Relaxed structures from a DFT study of the hcp Ru(0001) / Zr-terminated CuAl2-type Zr2Si(110) junction

They can include metastable forms and reference structures, such as a clean host or a free molecule. Learned potentials proposed many of the starting structures, and made any amorphous part.

The stack (Ru18Si6Zr10), relaxed in r2SCAN under constraints:
34
Lattice="5.3962 0 0 -2.7407 4.6482 0 0 0 35" pbc="T T F"
Ru -0.016 1.55 6.5
Ru 2.682 1.55 6.5
Ru -1.386 3.874 6.5
Ru 1.312 3.874 6.5
Ru -1.369 2.323 8.637
Ru 1.33 2.323 8.637
Ru -2.739 4.647 8.637
Ru -0.041 4.647 8.637
Ru -0.031 1.555 10.75
Ru 2.664 1.559 10.758
Ru -1.368 3.859 10.752
Ru 1.298 3.882 10.753
Ru -2.689 4.628 12.814
Ru 2.7 0.038 12.946
Ru 4.036 2.287 12.949
Ru 1.207 2.389 12.853
Ru 4.449 0.403 15.041
Ru 2.256 1.907 15.013
Zr -0.754 3.504 15.427
Si 0.647 1.175 16.726
Si 1.953 3.464 16.804
Zr 3.342 1.155 17.578
Zr 0.549 2.734 19.104
Zr -2.017 4.228 19.097
Zr 3.336 1.153 20.564
Si 0.639 1.153 21.434
Si 1.966 3.477 21.43
Zr -0.732 3.476 22.283
Zr 4.618 0.419 23.758
Zr 2.053 1.885 23.758
Zr -0.732 3.476 25.233
Si 0.638 1.152 26.094
Si 1.966 3.476 26.094
Zr 3.336 1.152 26.955

The stack (Ru18Si6Zr10), relaxed in r2SCAN under constraints:
34
Lattice="5.3962 0 0 -2.7407 4.6482 0 0 0 35" pbc="T T F"
Ru -0.016 1.55 6.5
Ru 2.682 1.55 6.5
Ru -1.386 3.874 6.5
Ru 1.312 3.874 6.5
Ru -1.369 2.323 8.637
Ru 1.33 2.323 8.637
Ru -2.739 4.647 8.637
Ru -0.041 4.647 8.637
Ru -0.017 1.535 10.751
Ru 2.678 1.534 10.753
Ru -1.386 3.855 10.755
Ru 1.311 3.897 10.752
Ru 1.318 2.368 12.812
Ru 4.03 2.192 12.85
Ru -0.086 4.626 12.948
Ru 0.035 0.021 12.957
Ru 1.473 1.303 15.046
Ru -1.467 3.32 15.025
Zr 1.323 4.588 15.404
Si -0.017 2.287 16.732
Si 2.728 2.287 16.798
Zr -1.368 4.622 17.586
Zr 4.023 1.499 19.122
Zr 1.387 3.066 19.117
Zr -1.364 4.606 20.594
Si 0.009 2.283 21.451
Si 1.335 4.606 21.456
Zr 2.706 2.283 22.306
Zr 0.096 0.692 23.78
Zr -0.08 3.875 23.78
Zr 2.706 2.283 25.255
Si 0.008 2.283 26.117
Si 1.336 4.607 26.117
Zr -1.362 4.607 26.978

The stack (Ru19Si6Zr10), relaxed in r2SCAN under constraints:
35
Lattice="5.3962 0 0 -2.7407 4.6482 0 0 0 35" pbc="T T F"
Ru -0.016 1.55 6.5
Ru 2.682 1.55 6.5
Ru -1.386 3.874 6.5
Ru 1.312 3.874 6.5
Ru -1.369 2.323 8.637
Ru 1.33 2.323 8.637
Ru -2.739 4.647 8.637
Ru -0.041 4.647 8.637
Ru -0.016 1.543 10.793
Ru 2.681 1.533 10.766
Ru -1.374 3.873 10.758
Ru 1.295 3.875 10.758
Ru -1.363 2.313 12.883
Ru 1.326 2.313 12.884
Ru 2.657 4.633 12.875
Ru 2.701 0.016 12.972
Ru 1.264 3.847 15.022
Ru -1.345 3.85 15.008
Ru 2.678 1.577 15.118
Zr -0.017 1.374 15.376
Si -1.54 2.747 17.161
Si 1.474 2.742 17.195
Zr 2.696 0.323 17.628
Zr -0.069 1.983 19.371
Zr 2.724 3.537 19.466
Zr 2.693 0.46 20.824
Si -0.008 0.475 21.73
Si 1.298 2.764 21.728
Zr -1.389 2.783 22.573
Zr 1.397 1.191 24.048
Zr 1.221 4.374 24.048
Zr -1.389 2.783 25.523
Si -0.019 0.458 26.384
Si 1.309 2.783 26.384
Zr 2.68 0.458 27.245

One of the parted halves (Ru20), relaxed in r2SCAN with the first 8 atoms held:
20
Lattice="5.3962 0 0 -2.7407 4.6482 0 0 0 35" pbc="T T F"
Ru -0.016 1.55 6.5
Ru 2.682 1.55 6.5
Ru -1.386 3.874 6.5
Ru 1.312 3.874 6.5
Ru -1.369 2.323 8.637
Ru 1.33 2.323 8.637
Ru -2.739 4.647 8.637
Ru -0.041 4.647 8.637
Ru -0.02 1.548 10.774
Ru 2.678 1.548 10.774
Ru -1.39 3.873 10.774
Ru 1.308 3.872 10.774
Ru -1.368 2.323 12.926
Ru 1.33 2.323 12.927
Ru -2.739 4.647 12.928
Ru -0.041 4.648 12.928
Ru -0.019 1.551 14.986
Ru 2.678 1.551 14.986
Ru -1.39 3.876 14.985
Ru 1.308 3.876 14.985

One of the parted halves (Si6Zr10), relaxed in r2SCAN with the first 7 atoms held:
16
Lattice="5.3962 0 0 -2.7407 4.6482 0 0 0 35" pbc="T T F"
Zr -0.732 3.476 22.283
Zr 4.618 0.419 23.758
Zr 2.053 1.885 23.758
Zr -0.732 3.476 25.233
Si 0.638 1.152 26.094
Si 1.966 3.476 26.094
Zr 3.336 1.152 26.955
Zr -0.734 3.476 16.085
Si 0.637 1.151 16.783
Si 1.965 3.475 16.786
Zr 3.335 1.151 17.601
Zr 0.552 2.741 19.087
Zr -2.018 4.21 19.087
Zr 3.336 1.152 20.601
Si 0.638 1.152 21.425
Si 1.965 3.476 21.426
